Relaxed structures from a DFT study of an N vacancy near the interface of Si3N4 on the polar faces of GaN

They can include metastable forms and reference structures, such as a clean host or a free molecule. Learned potentials proposed many of the starting structures, and made any amorphous part.

A periodic cell (Ga150H42N291Si100, charge -1), relaxed in HSE06:
583
Lattice="11.0371 11.4701 0 -11.9201 11.4701 0 -0.2932 -0.2245 23.9293" pbc="T T T"
H -4.245 10.306 0.027
H 7.271 10.292 0.012
N -1.752 12.699 0.447
N 9.726 12.708 0.449
N 0.034 6.633 0.535
N -0.402 18.094 0.547
N -2.291 4.411 0.683
N -2.729 15.869 0.686
N 0.77 3.571 0.833
N 2.169 8.858 0.831
N -0.939 9.636 0.79
N -7.164 11.092 0.783
N 4.315 11.084 0.758
N -4.919 13.434 0.822
N 6.559 13.438 0.816
N -8.072 14.189 0.838
N 3.406 14.182 0.826
N 0.33 15.032 0.832
N -5.778 16.453 0.761
N 5.697 16.453 0.759
N 1.73 20.328 0.841
N -1.375 21.106 0.79
N 3.061 5.778 0.884
N -3.171 7.36 0.929
N -6.211 8.08 0.902
N 5.272 8.078 0.892
N -10.229 11.905 0.861
N 1.248 11.902 0.859
N 2.62 17.246 0.889
N -3.607 18.827 0.93
N -4.059 10.403 1.013
N 7.426 10.402 1.002
Ga -1.342 7.84 1.349
Ga -2.246 10.973 1.319
Ga 9.237 10.972 1.315
Ga -3.173 13.968 1.253
Ga 8.304 13.973 1.252
Ga -1.777 19.308 1.349
Ga 0.409 1.685 1.36
Ga -0.523 4.877 1.411
Ga 4.761 6.261 1.41
Ga 1.783 7.031 1.362
Ga 0.842 10.182 1.39
Ga 6.095 11.739 1.436
Ga 2.943 12.369 1.438
Ga -0.033 13.151 1.361
Ga -6.221 14.646 1.407
Ga 5.253 14.644 1.404
Ga -0.96 16.342 1.413
Ga 4.317 17.731 1.418
Ga 1.344 18.499 1.371
Ga 0.404 21.654 1.394
Ga 2.588 4.084 1.464
Ga -3.63 5.563 1.457
Ga -7.559 9.341 1.497
Ga 3.922 9.339 1.481
Ga -5.384 11.742 1.459
Ga -8.538 12.376 1.452
Ga 2.148 15.549 1.462
Ga -4.064 17.03 1.455
Ga -4.477 8.616 1.565
Ga 7.006 8.616 1.555
N 0.355 1.743 3.338
N -0.513 4.833 3.334
N 1.687 7.09 3.347
N -1.376 7.846 3.313
N -2.262 10.938 3.301
N 9.221 10.939 3.296
N -0.088 13.213 3.339
N -3.122 13.974 3.274
N 8.356 13.977 3.27
N -0.951 16.301 3.337
N -1.812 19.316 3.313
N 2.568 3.999 3.406
N -3.606 5.55 3.379
N 4.816 6.316 3.381
N -7.571 9.364 3.417
N 3.907 9.365 3.402
N 0.81 10.123 3.363
N -5.388 11.665 3.41
N 6.092 11.665 3.392
N -8.445 12.417 3.405
N 3.034 12.419 3.395
N -6.266 14.73 3.369
N 5.21 14.733 3.367
N 2.127 15.47 3.407
N -4.042 17.018 3.377
N 4.373 17.787 3.39
N 1.25 18.56 3.358
N 0.374 21.593 3.367
N -4.478 8.612 3.469
N 7.003 8.613 3.459
Ga 6.569 13.467 3.95
Ga 0.8 3.51 3.996
Ga -2.269 4.269 3.981
Ga 3.022 5.806 3.971
Ga -0.055 6.601 4.015
Ga -3.13 7.334 4.02
Ga 5.228 8.084 4.048
Ga 2.119 8.862 4.014
Ga -0.952 9.646 3.978
Ga -4.024 10.427 4.014
Ga 7.456 10.428 4.002
Ga 4.343 11.159 4.046
Ga -10.239 11.921 3.986
Ga 1.241 11.922 3.981
Ga -1.829 12.706 3.995
Ga 9.649 12.708 3.991
Ga -4.907 13.466 3.958
Ga -8.02 14.203 4.027
Ga 3.458 14.203 4.026
Ga 0.361 14.98 4.001
Ga -2.707 15.737 3.982
Ga -5.817 16.499 4.015
Ga 5.659 16.5 4.023
Ga 2.581 17.275 3.984
Ga -0.494 18.069 4.019
Ga -3.568 18.804 4.013
Ga 1.678 20.33 4.029
Ga -1.39 21.116 3.977
Ga -6.252 8.083 4.064
Ga -7.137 11.156 4.062
N -2.271 4.274 5.933
N 3.011 5.802 5.936
N -0.959 9.645 5.937
N -4.918 13.454 5.931
N 6.559 13.458 5.923
N -2.708 15.742 5.934
N -1.397 21.115 5.935
N -1.392 1.222 5.954
N 0.801 3.509 5.951
N -0.075 6.581 5.96
N -3.143 7.342 5.962
N -6.26 8.093 5.999
N 5.218 8.095 5.981
N 2.12 8.873 5.96
N -4.031 10.411 5.965
N 7.449 10.414 5.953
N -7.142 11.155 6.005
N 4.336 11.161 5.988
N -10.239 11.924 5.961
N 1.24 11.928 5.957
N -1.832 12.691 5.959
N -8.025 14.209 5.976
N 3.453 14.214 5.978
N 0.361 14.981 5.958
N -5.81 16.498 5.954
N 5.666 16.502 5.965
N 2.572 17.275 5.953
N -0.513 18.051 5.965
N -3.582 18.811 5.953
N 1.681 20.342 5.978
Ga 0.373 1.729 6.622
Ga -2.723 2.491 6.583
Ga 2.57 4.021 6.595
Ga -0.507 4.787 6.591
Ga -3.603 5.55 6.568
Ga 4.774 6.295 6.582
Ga 1.705 7.084 6.587
Ga -1.383 7.876 6.603
Ga -4.483 8.622 6.584
Ga 6.997 8.623 6.567
Ga -7.593 9.368 6.622
Ga 3.884 9.373 6.597
Ga -10.678 10.148 6.628
Ga 0.801 10.151 6.615
Ga -2.27 10.91 6.615
Ga 9.212 10.908 6.608
Ga -5.367 11.677 6.604
Ga 6.111 11.679 6.59
Ga -8.482 12.432 6.625
Ga 2.998 12.435 6.619
Ga -0.067 13.202 6.626
Ga -3.163 13.961 6.587
Ga -6.253 14.71 6.588
Ga 5.225 14.712 6.593
Ga 2.128 15.494 6.608
Ga -0.946 16.26 6.599
Ga -4.042 17.019 6.56
Ga 4.332 17.767 6.608
Ga 1.26 18.552 6.607
Ga -1.822 19.346 6.602
N -2.731 2.494 8.535
N -0.499 4.788 8.542
N -3.612 5.562 8.505
N 4.769 6.279 8.521
N 1.703 7.086 8.528
N -4.496 8.624 8.528
N 6.982 8.624 8.507
N 3.871 9.362 8.53
N 6.094 11.666 8.548
N -3.172 13.964 8.538
N -6.266 14.699 8.537
N 5.213 14.706 8.544
N -4.053 17.028 8.493
N -1.823 19.373 8.547
N 0.378 1.725 8.593
N 2.565 4.014 8.551
N -6.707 6.285 8.557
N -1.383 7.902 8.552
N -7.602 9.352 8.562
N -10.678 10.142 8.6
N 0.801 10.148 8.585
N -2.276 10.907 8.575
N 9.21 10.904 8.566
N -5.384 11.661 8.566
N -8.486 12.43 8.579
N 2.993 12.437 8.574
N -0.065 13.202 8.599
N 2.122 15.49 8.568
N -0.939 16.266 8.551
N 1.255 18.556 8.552
Ga -2.286 4.296 9.13
Ga -0.065 6.598 9.139
Ga -3.157 7.351 9.127
Ga 5.206 8.076 9.104
Ga -2.726 15.768 9.131
Ga -5.811 16.484 9.144
Ga -3.597 18.819 9.109
Ga -1.403 1.224 9.191
Ga 0.822 3.511 9.238
Ga -5.365 5.014 9.165
Ga 2.999 5.796 9.192
Ga -6.259 8.078 9.153
Ga -9.361 8.856 9.24
Ga 2.119 8.859 9.214
Ga -4.047 10.395 9.196
Ga 7.433 10.398 9.171
Ga -7.171 11.136 9.186
Ga 4.309 11.139 9.171
Ga -1.845 12.698 9.2
Ga -4.938 13.448 9.191
Ga 6.54 13.447 9.188
Ga -8.035 14.216 9.214
Ga 3.443 14.22 9.222
Ga 2.552 17.272 9.219
Ga -0.519 18.076 9.169
Ga -0.944 9.677 9.286
Ga -10.227 11.907 9.286
Ga 1.253 11.911 9.28
Ga 0.376 14.989 9.255
Ga -1.39 21.138 9.301
N -3.15 7.37 11.041
N 5.194 8.034 11.021
N -3.599 18.835 11.014
N -1.427 1.238 11.128
N -2.294 4.334 11.054
N -5.354 4.977 11.115
N 2.981 5.795 11.134
N -0.075 6.63 11.057
N -6.249 8.04 11.089
N 7.421 10.394 11.129
N -7.211 11.083 11.121
N 4.27 11.085 11.105
N -1.87 12.71 11.139
N -2.735 15.802 11.05
N -5.81 16.446 11.086
N -0.546 18.12 11.092
N 0.814 3.524 11.231
N -9.354 8.83 11.199
N 2.123 8.831 11.168
N -4.062 10.389 11.166
N -4.94 13.429 11.157
N 6.54 13.428 11.154
N -8.04 14.218 11.167
N 3.439 14.225 11.176
N 2.534 17.28 11.168
N -0.94 9.737 11.318
N -10.22 11.889 11.264
N 1.26 11.894 11.255
N 0.365 15.007 11.254
N -1.387 21.197 11.34
Ga 6.952 8.576 11.627
Ga -2.715 2.556 11.699
Ga -0.53 4.862 11.652
Ga -3.622 5.615 11.721
Ga -6.701 6.243 11.72
Ga 4.776 6.25 11.695
Ga -1.402 7.891 11.734
Ga -4.495 8.579 11.713
Ga 3.913 9.271 11.736
Ga -5.457 11.625 11.723
Ga 6.028 11.614 11.709
Ga -3.159 14.034 11.708
Ga -0.988 16.348 11.684
Ga -4.079 17.083 11.696
Ga 0.338 1.709 11.845
Ga 1.661 7.049 11.814
Ga -7.567 9.272 11.765
Ga -6.27 14.685 11.771
Ga 5.212 14.676 11.783
Ga -1.9 19.367 11.807
Ga 2.59 4.047 11.92
Ga -2.362 10.998 11.869
Ga 9.114 10.994 11.863
Ga -8.447 12.426 11.864
Ga 3.035 12.423 11.861
Ga -0.101 13.181 11.851
Ga 2.147 15.522 11.938
Ga 1.188 18.526 11.855
Ga -10.571 10.102 12.028
Ga 0.916 10.101 12.009
H 0.201 1.523 13.389
H 3.27 12.543 13.437
H -8.199 12.572 13.445
H -0.233 12.977 13.395
N 6.87 8.266 13.462
N 5.704 11.463 13.546
N -2.525 2.937 13.553
N -0.688 5.191 13.585
N -3.4 5.758 13.635
N -6.468 6.076 13.612
N 4.959 6.097 13.588
N -1.498 7.804 13.63
N -4.511 8.258 13.6
N -5.814 11.483 13.558
N -2.971 14.414 13.56
N -1.178 16.707 13.615
N -3.924 17.19 13.595
N 1.387 7.128 13.738
N 4.022 8.678 13.725
N -2.083 19.299 13.72
N 2.935 4.253 13.796
N -7.449 8.655 13.757
N 2.502 15.739 13.813
N 0.868 18.636 13.77
N -2.893 11.462 13.946
N 8.631 11.456 13.916
N -6.352 14.593 13.867
N 5.141 14.576 13.883
H -0.02 4.529 14.009
N -9.925 9.831 13.993
N 1.549 9.807 13.954
H -0.499 16.061 14.04
Si -2.324 4.56 14.081
H -7.244 9.585 14.149
H 4.237 9.609 14.108
H 6.11 14.842 14.09
H -5.385 14.858 14.081
Si -2.812 16.048 14.083
Si -3.091 7.4 14.154
Si -6 7.588 14.203
Si 5.453 7.609 14.186
Si -3.73 18.85 14.194
Si -0.228 6.829 14.262
Si -7.383 16.112 14.349
Si -0.766 18.36 14.332
Si 4.106 16.094 14.373
H 0.456 2.65 14.479
Si 2.377 8.332 14.481
H -2.154 10.969 14.495
H 9.356 10.952 14.466
H -0.004 14.146 14.455
Si 1.9 19.808 14.511
Si 7.011 11.13 14.606
Si -4.518 11.18 14.628
Si -6.31 12.807 14.595
Si 5.22 12.774 14.598
Si -3.072 13.182 14.722
Si 8.426 13.164 14.712
N 0.551 3.406 15.159
N 0.103 14.88 15.156
Si 2.176 3.903 15.275
Si -10.567 10.617 15.301
Si 0.91 10.601 15.255
N -4.655 12.841 15.294
N 6.859 12.804 15.289
Si 1.727 15.378 15.287
N -10.411 12.302 15.518
N 1.109 12.273 15.517
N -2.271 4.317 15.747
N -0.787 10.658 15.685
N -2.733 15.811 15.752
N -1.212 22.094 15.794
N -1.366 1.828 15.922
N -5.79 7.64 15.911
N 5.752 7.636 15.878
N -3.015 7.847 15.859
N 6.749 10.087 15.898
N -4.888 10.168 15.928
N -7.258 11.93 15.911
N 4.276 11.908 15.898
N -1.809 13.312 15.917
N -8.552 14.206 15.853
N 2.936 14.203 15.854
N -0.392 6.781 16.011
N -7.22 16.295 16.077
N 4.255 16.298 16.1
N -0.883 18.339 16.071
Si -0.861 3.456 16.177
N 2.851 8.039 16.16
N -8.684 8.055 16.198
Si -1.317 14.948 16.172
Si -0.094 0.805 16.329
Si 7.363 8.414 16.293
Si -0.517 12.286 16.287
Si -8.899 12.645 16.291
Si 2.625 12.63 16.28
H -2.837 16.625 16.347
H -2.432 5.105 16.358
N 1.954 5.254 16.403
Si -4.444 8.582 16.44
N 1.489 16.729 16.415
Si -1.67 7.584 16.896
Si -7.105 7.918 16.91
Si 4.462 7.928 16.883
N 1.316 10.015 16.888
N -10.081 10.134 16.943
Si 5.388 10.787 16.883
Si -6.199 10.861 16.925
H 5.978 13.501 17.037
Si -7.385 14.811 16.981
Si 4.1 14.803 16.991
Si -2.152 19.312 17.006
H -5.5 13.525 17.062
Si 3.457 5.407 17.193
Si 0.497 5.749 17.151
Si 2.986 16.856 17.215
Si 0.019 17.266 17.156
Si -0.334 10.201 17.3
Si -0.684 21.721 17.42
N 4.299 9.566 17.509
N -0.407 4.213 17.616
Si -8.933 9.179 17.643
Si 2.562 9.152 17.569
N -7.2 9.561 17.55
N -0.868 15.709 17.609
N -6.226 13.826 17.715
N 5.266 13.805 17.705
H -4.661 6.057 17.85
N -1.162 8.917 17.928
N -9.296 12.839 17.94
N 2.189 12.811 17.928
H -5.084 17.531 17.856
N -0.56 11.788 18.007
N -0.088 0.377 18.065
N -2.07 6.437 18.093
N 4.091 6.702 18.09
N 7.123 8.705 18.11
N 6.469 11.553 18.149
N -2.502 17.988 18.111
N 3.619 18.162 18.11
N 3.512 4.017 18.202
N -4.379 8.769 18.154
N -5.063 11.591 18.174
N 3.064 15.464 18.21
N -1.333 20.417 18.161
H 1.663 12.06 18.346
H -9.79 12.085 18.387
N 0.612 6.749 18.581
N 0.203 18.19 18.622
H -3.156 13.621 18.672
Si -3.539 5.998 18.802
Si 7.435 10.299 18.835
H 8.278 13.623 18.757
Si -3.953 17.494 18.802
Si -4.096 10.363 18.877
Si -9.226 14.216 18.943
Si 2.24 14.189 18.941
N -1.826 2.218 19.148
Si -1.407 3.895 19.055
Si 5.514 12.711 19.119
Si -6 12.756 19.149
N -2.25 13.688 19.125
Si -1.848 15.378 19.051
N -3.111 4.433 19.341
N 2.14 8.843 19.312
N -3.549 15.912 19.323
Si -0.898 6.518 19.374
N -9.367 8.862 19.376
Si -1.536 12.163 19.418
Si -1.337 18.019 19.385
Si -1.101 0.699 19.453
N -2.485 10.678 19.492
N 9.021 10.671 19.535
Si -1.355 9.301 19.626
Si -4.965 8.128 19.717
Si 6.53 8.108 19.68
Si 4.297 6.285 19.808
Si 3.847 17.742 19.83
Si -1.724 20.802 19.78
Si 1.622 7.269 19.92
N 4.567 11.406 19.931
N 1.321 3.039 19.971
N -6.921 11.41 19.962
N 0.856 14.496 19.955
Si 1.184 18.729 19.96
N -0.534 4.985 20.077
N -8.088 13.775 20.129
N 3.359 13.771 20.147
N -0.987 16.462 20.085
N -6.478 16.38 20.179
N 5.004 16.367 20.176
N 2.579 5.866 20.26
N -3.969 6.865 20.252
N -1.571 7.781 20.314
N -6.568 7.927 20.274
N 4.92 7.922 20.258
N 6.671 9.739 20.283
N -4.821 9.756 20.318
N 5.969 13.94 20.338
N 2.152 17.326 20.293
N -4.405 18.322 20.27
Si -4.358 4.039 20.43
N -5.502 13.962 20.356
Si -4.794 15.538 20.423
N -1.988 19.253 20.384
N -9.754 11.794 20.511
N 1.721 11.784 20.495
Si 1.143 4.668 20.609
N -0.001 9.888 20.564
Si -9.732 10.068 20.639
Si 1.746 10.059 20.551
Si 0.686 16.127 20.605
Si 4.47 14.823 20.747
Si -6.672 9.746 20.81
Si 4.817 9.731 20.77
Si -8.123 12.215 20.802
Si 3.358 12.197 20.785
Si -7.001 14.842 20.759
N -0.424 21.362 20.807
Si 0.71 13.067 21.044
Si 1.155 1.61 21.054
H -0.355 10.7 21.084
N -0.909 12.399 21.138
N -0.466 0.953 21.158
H -0.756 22.192 21.302
Si -2.773 7.377 21.466
N 0.708 7.365 21.54
H 0.165 8.225 21.488
Si -3.219 18.839 21.486
N 3.169 9.886 21.642
N 0.295 18.816 21.583
H -0.222 19.695 21.565
N -8.304 9.89 21.698
Si -4.193 10.095 21.915
Si 7.285 10.088 21.887
N -3.529 11.749 22.149
N 7.948 11.751 22.149
N -4.101 4.292 22.17
N -4.542 15.771 22.17
N 0.787 4.835 22.32
N -3.259 8.745 22.325
N 8.209 8.745 22.336
N 0.342 16.286 22.321
N -1.925 6.029 22.358
N 5.557 10.149 22.372
N -5.918 10.158 22.408
N -7.384 15.107 22.417
N 4.102 15.092 22.41
N -2.366 17.486 22.381
Si -1.658 1.264 22.509
N 1.695 2.311 22.541
N -1.344 3.04 22.531
H -4.334 12.295 22.472
H 7.143 12.284 22.489
N -7.824 12.415 22.48
N 3.654 12.4 22.464
Si -2.094 12.724 22.501
N 1.25 13.763 22.532
N -1.787 14.493 22.528
H -5.972 6.112 22.56
H 5.51 6.121 22.566
Si -0.158 6.238 22.635
Si -0.596 17.692 22.645
Si -2.499 4.398 22.835
Si -2.939 15.859 22.838
Si 4.077 10.819 22.931
Si -6.114 16.193 22.936
Si 5.359 16.184 22.934
Si 0.393 3.358 23.04
Si -7.397 10.837 22.963
Si -8.476 13.882 23.045
Si 3.003 13.868 23.03
Si -0.049 14.811 23.038
H 1.927 8.635 23.74
H -1.307 9.394 23.701
H -1.737 20.864 23.7
H -3.515 7.294 23.849
H -6.465 7.908 23.814
H 5.021 7.905 23.804
H -3.95 18.761 23.85
H 1.492 20.1 23.751
